Relaxed structures: P41212 TeO2(101) on I41/amd ScVO4(110)

2 cells of TeO2(101) on 3 of ScVO4(110), with [010] along [1-10]; the film is strained by +2.2% and +0.3% in the plane and −1.1% along its normal. The learned potential PET-MAD placed the film on the substrate, for up to three pairs of terminations. DFT then relaxed up to 6 Å on each side of the interface, with the rest of the substrate held and the rest of the film rigid, and the same atoms of each slab alone.

The interface (176 O, 24 Sc, 40 Te and 24 V atoms), relaxed in r2SCAN+rVV10:
264
Lattice="-8.0754 5.1561 0 -0.9006 -10.3123 0 0 0 53.76" pbc="T T F"
O -2.234 -9.207 7.415
O -1.935 -6.25 7.412
O -4.626 -4.051 7.415
O -4.327 -1.094 7.412
O -7.017 1.105 7.415
O -6.718 4.062 7.412
V -2.093 -7.728 8.25
V -4.485 -2.572 8.25
V -6.876 2.584 8.25
Sc -6.131 -5.147 8.507
Sc -8.523 0.009 8.507
Sc -2.839 0.009 8.507
O -3.512 -8.028 9.22
O -0.689 -7.435 9.236
O -5.903 -2.872 9.22
O -3.081 -2.279 9.236
O -8.295 2.284 9.22
O -5.472 2.877 9.236
O -4.682 -5.574 9.872
O -7.585 -4.732 9.87
O -1.901 -4.732 9.87
O -7.073 -0.418 9.872
O -1.39 -0.418 9.872
O -4.293 0.424 9.87
Sc -4.936 -7.732 10.72
Sc -7.327 -2.576 10.72
Sc -1.643 -2.576 10.72
V -8.974 -5.155 10.775
V -3.29 -5.155 10.775
V -5.682 0.001 10.775
O -1.094 -8.915 11.702
O -3.093 -6.558 11.693
O -3.485 -3.759 11.702
O -5.485 -1.402 11.693
O -5.877 1.397 11.702
O -7.876 3.754 11.693
O -5.948 -6.576 12.235
O -6.317 -3.738 12.231
O -0.633 -3.738 12.231
O -8.339 -1.42 12.235
O -2.656 -1.42 12.235
O -3.025 1.418 12.231
Sc -2.096 -7.734 13.159
V -6.134 -5.156 13.159
V -0.45 -5.156 13.159
Sc -4.488 -2.578 13.159
V -2.842 0 13.159
Sc -6.88 2.578 13.159
O -7.502 -5.579 14.085
O -1.818 -5.579 14.085
O -4.766 -4.733 14.085
O -4.21 -0.423 14.085
O -7.158 0.423 14.085
O -1.474 0.423 14.085
O -3.57 -7.311 14.629
O -8.698 -3.001 14.629
O -3.014 -3.001 14.629
O -5.962 -2.155 14.629
O -0.278 -2.155 14.629
O -5.406 2.155 14.629
Sc -3.292 -5.156 15.555
V -7.33 -2.578 15.555
V -1.646 -2.578 15.555
Sc -5.684 0 15.555
Sc 0 0 15.555
V -4.038 2.578 15.555
O -5.13 -6.315 16.48
O -7.138 -3.997 16.48
O -1.454 -3.997 16.48
O -7.522 -1.159 16.48
O -1.838 -1.159 16.48
O -3.846 1.159 16.48
O -1.905 -9.153 17.025
O -2.288 -6.315 17.025
O -4.296 -3.997 17.025
O -4.68 -1.159 17.025
O -6.688 1.159 17.025
O -7.071 3.997 17.025
V -2.096 -7.734 17.95
Sc -6.134 -5.156 17.95
Sc -0.45 -5.156 17.95
V -4.488 -2.578 17.95
Sc -2.842 0 17.95
V -6.88 2.578 17.95
O -3.464 -8.157 18.875
O -0.728 -7.311 18.875
O -5.856 -3.001 18.875
O -3.12 -2.155 18.875
O -8.248 2.155 18.875
O -5.511 3.001 18.875
O -4.66 -5.579 19.42
O -7.608 -4.733 19.42
O -1.924 -4.733 19.42
O -7.052 -0.423 19.42
O -1.368 -0.423 19.42
O -4.316 0.423 19.42
V -3.292 -5.156 20.345
Sc -7.33 -2.578 20.345
Sc -1.646 -2.578 20.345
V -5.684 0 20.345
V 0 0 20.345
Sc -4.038 2.578 20.345
O -1.196 -8.885 21.202
O -5.827 1.464 21.224
O -3.157 -6.577 21.272
O -3.458 -3.724 21.27
O -5.465 -1.418 21.285
O -7.888 3.77 21.319
O -0.54 -3.757 21.728
O -8.413 -1.403 21.696
O -6.693 -3.816 21.849
O -3.033 1.379 21.813
O -6.01 -6.524 21.884
O -2.54 -1.421 21.88
Sc -2.036 -7.676 22.696
V -8.449 -0.009 22.674
Sc -6.882 2.516 22.697
V -6.326 -5.132 22.805
V -2.684 0.039 22.769
Sc -4.248 -2.505 22.853
O -6.933 0.147 23.393
O -4.86 -4.519 23.511
O -1.765 -5.592 23.59
O -1.332 0.562 23.664
O -7.611 -5.643 23.845
O -3.998 -0.405 23.751
O -3.533 -7.336 24.14
O -8.636 -2.798 24.206
O -5.465 2.073 24.16
O -2.878 -3.005 24.344
O -5.726 -2.084 24.303
O -8.286 2.056 24.284
Sc -3.434 -5.223 24.736
V -4.979 -7.678 25.046
Sc -5.527 0.043 25.04
V -7.229 -2.328 25.098
Sc -0.894 -9.821 25.294
V -1.427 -2.862 25.373
O -5.079 -6.185 25.754
O -1.23 -1.227 25.76
O -7.271 -0.815 25.914
O -7.154 -3.689 26.055
O -4.043 1.311 26.101
O -2.325 -4.468 26.204
O -1.669 -8.957 27.003
O -0.414 -3.379 27.139
O -4.899 -0.778 27.35
Te -0.972 -5.158 27.59
Te -4.945 -2.837 27.666
O -5.226 -4.833 27.976
O -6.976 4.05 28.101
Te -4.919 0.93 28.423
Te -0.722 -1.283 28.495
O -3.031 0.769 28.619
Te -2.298 -8.364 28.677
O -6.49 -2.594 28.686
O -2.333 -4.984 28.886
O -7.554 0.056 29.045
O -3.668 -2.663 29.133
Te -6.242 -5.549 29.395
O -4.729 3.012 29.433
O -0.71 0.402 29.581
O -0.726 -7.52 29.892
O -0.794 -2.293 30.08
Te -7.227 -1.412 30.248
O -5.073 0.198 30.178
O -4.486 -5.171 30.505
Te -3.042 -3.975 30.457
Te -3.428 -0.157 31.528
Te -7.41 2.388 31.584
O -4.292 -2.785 31.679
O -8.337 -0.268 31.655
O -2.96 1.663 31.662
O -6.984 4.22 31.73
O -6.81 -3.648 32.225
O -2.735 -6.237 32.288
Te -4.512 -6.826 32.53
Te -8.571 -4.239 32.548
O -0.773 -2.915 32.787
O -4.811 -0.338 32.787
O -2.068 -0.446 33.15
O -6.106 2.132 33.15
Te -1.02 -5.741 33.363
Te -5.058 -3.163 33.363
O -0.791 -7.586 33.667
O -4.829 -5.008 33.667
O -3.055 -3.053 34.139
O -7.092 -0.475 34.139
O -4.439 -7.609 34.257
O -8.477 -5.031 34.257
Te -1.652 -1.821 34.372
Te -5.69 0.757 34.372
Te -2.899 -8.248 35.563
Te -6.937 -5.67 35.563
O -2.914 -0.722 35.652
O -6.951 1.856 35.652
O -2.424 -6.43 35.751
O -6.462 -3.852 35.751
O -1.379 -4.002 36.273
O -5.417 -1.424 36.273
Te -3.14 -4.617 36.559
Te -7.178 -2.039 36.559
O -3.413 1.852 36.785
O -7.45 4.43 36.785
O -1.57 -8.569 37.148
O -5.608 -5.991 37.148
Te -3.66 -0.973 37.361
Te -7.698 1.605 37.361
O -3.431 -2.819 37.666
O -7.468 -0.241 37.666
O -1.657 -0.864 38.138
O -5.694 1.714 38.138
O -3.041 -5.42 38.255
O -7.079 -2.842 38.255
Te -1.155 -9.944 38.37
Te -5.193 -7.366 38.37
Te -1.501 -6.058 39.562
Te -5.539 -3.48 39.562
O -2.416 -8.845 39.651
O -6.454 -6.267 39.651
O -1.026 -4.24 39.75
O -5.064 -1.662 39.75
O -4.019 0.766 40.272
O -8.057 3.344 40.272
Te -1.742 -2.427 40.557
Te -5.78 0.151 40.557
O -2.915 -6.271 40.784
O -6.953 -3.693 40.784
O -4.21 -3.801 41.147
O -8.248 -1.223 41.147
Te -2.262 1.216 41.36
Te -6.3 3.794 41.36
O -2.07 -0.653 41.673
O -6.108 1.925 41.673
O -1.157 -8.966 42.139
O -5.195 -6.388 42.139
O -1.704 -3.309 42.242
O -5.742 -0.731 42.242
Te -3.781 -5.172 42.377
Te -7.819 -2.594 42.377
Te -4.118 -1.225 43.521
O -3.777 0.606 43.484
Te -8.156 1.353 43.521
O -7.815 3.184 43.484
O -0.895 -6.581 43.768
O -4.933 -4.003 43.768
O -3.146 -7.881 44.517
O -7.184 -5.303 44.517
Te -0.104 -0.207 44.689
Te -4.142 2.371 44.689
O -1.519 -3.86 44.845
O -5.557 -1.282 44.845
O -2.765 -1.274 45.11
O -6.803 1.304 45.11
Te -1.509 -6.99 45.526
Te -5.547 -4.412 45.526
O -0.779 -8.715 45.785
O -4.817 -6.137 45.785
O -0.323 -1.328 46.175
O -4.36 1.25 46.175
O -3.798 -3.603 46.316
Te -2.121 -2.643 46.255
O -7.836 -1.025 46.316
Te -6.159 -0.065 46.255

The strained slab of P41212 TeO2(101) alone (80 O and 40 Te atoms), relaxed in r2SCAN+rVV10:
120
Lattice="-8.0754 5.1561 0 -0.9006 -10.3123 0 0 0 32" pbc="T T F"
Te -0.929 -5.293 6.731
O -0.728 -3.38 6.663
Te -4.967 -2.715 6.731
O -4.766 -0.802 6.663
O -1.385 -7.488 6.793
O -5.423 -4.91 6.794
O -2.945 1.211 7.194
O -6.982 3.789 7.194
Te -0.771 -1.462 7.449
Te -4.809 1.116 7.449
O -2.429 -5.259 7.863
O -6.467 -2.681 7.863
O -3.607 -2.778 8.119
O -7.645 -0.201 8.119
Te -2.299 -8.156 8.279
Te -6.337 -5.578 8.279
O -0.692 0.409 8.455
O -4.729 2.987 8.455
O -0.888 -2.184 9.197
O -4.926 0.395 9.197
O -4.561 -5.188 9.478
Te -3.069 -4.086 9.457
O -8.599 -2.61 9.478
Te -7.107 -1.508 9.457
Te -3.379 -0.159 10.598
Te -7.417 2.42 10.598
O -4.226 -2.838 10.715
O -8.263 -0.26 10.715
O -2.886 1.647 10.789
O -6.924 4.225 10.788
O -2.725 -6.215 11.29
O -6.763 -3.636 11.29
Te -4.503 -6.823 11.578
Te -8.541 -4.245 11.578
O -0.747 -2.922 11.826
O -4.785 -0.344 11.826
O -2.042 -0.453 12.189
O -6.079 2.125 12.189
Te -0.994 -5.747 12.402
Te -5.032 -3.169 12.402
O -0.765 -7.593 12.707
O -4.802 -5.015 12.707
O -3.029 -3.06 13.178
O -7.066 -0.482 13.178
O -4.413 -7.616 13.296
O -8.451 -5.038 13.296
Te -1.626 -1.828 13.411
Te -5.664 0.75 13.411
Te -2.873 -8.254 14.603
Te -6.911 -5.676 14.603
O -2.888 -0.729 14.691
O -6.925 1.849 14.691
O -2.398 -6.436 14.791
O -6.436 -3.858 14.791
O -1.353 -4.009 15.312
O -5.391 -1.43 15.312
Te -3.114 -4.623 15.598
Te -7.152 -2.045 15.598
O -3.387 1.845 15.825
O -7.424 4.423 15.825
O -1.544 -8.576 16.188
O -5.582 -5.997 16.188
Te -3.634 -0.98 16.401
Te -7.672 1.598 16.401
O -3.404 -2.825 16.705
O -7.442 -0.247 16.705
O -1.63 -0.87 17.177
O -5.668 1.708 17.177
O -3.015 -5.427 17.295
O -7.053 -2.848 17.295
Te -1.129 -9.951 17.41
Te -5.166 -7.373 17.41
Te -1.475 -6.065 18.601
Te -5.513 -3.487 18.601
O -2.39 -8.852 18.69
O -6.428 -6.274 18.69
O -1 -4.247 18.79
O -5.038 -1.669 18.79
O -3.993 0.759 19.311
O -8.031 3.337 19.311
Te -1.716 -2.434 19.597
Te -5.754 0.144 19.597
O -2.889 -6.277 19.823
O -6.927 -3.699 19.823
O -4.184 -3.808 20.187
O -8.222 -1.23 20.187
Te -2.236 1.21 20.4
Te -6.274 3.788 20.4
O -2.044 -0.659 20.713
O -6.082 1.919 20.713
O -1.131 -8.973 21.178
O -5.169 -6.395 21.178
O -1.678 -3.316 21.281
O -5.716 -0.738 21.281
Te -3.755 -5.179 21.417
Te -7.793 -2.601 21.417
O -3.751 0.599 22.523
O -7.789 3.177 22.523
Te -4.092 -1.232 22.561
Te -8.13 1.347 22.561
O -0.869 -6.588 22.808
O -4.907 -4.01 22.808
O -3.12 -7.887 23.556
O -7.157 -5.309 23.556
Te -0.078 -0.214 23.728
Te -4.115 2.364 23.728
O -1.493 -3.866 23.884
O -5.531 -1.288 23.884
O -2.739 -1.281 24.149
O -6.777 1.297 24.149
Te -1.483 -6.997 24.565
Te -5.52 -4.419 24.565
O -4.791 -6.143 24.824
O -8.828 -3.565 24.824
O -0.296 -1.335 25.215
O -4.334 1.244 25.215
Te -2.095 -2.65 25.294
Te -6.133 -0.072 25.294
O -3.772 -3.61 25.355
O -7.809 -1.032 25.355
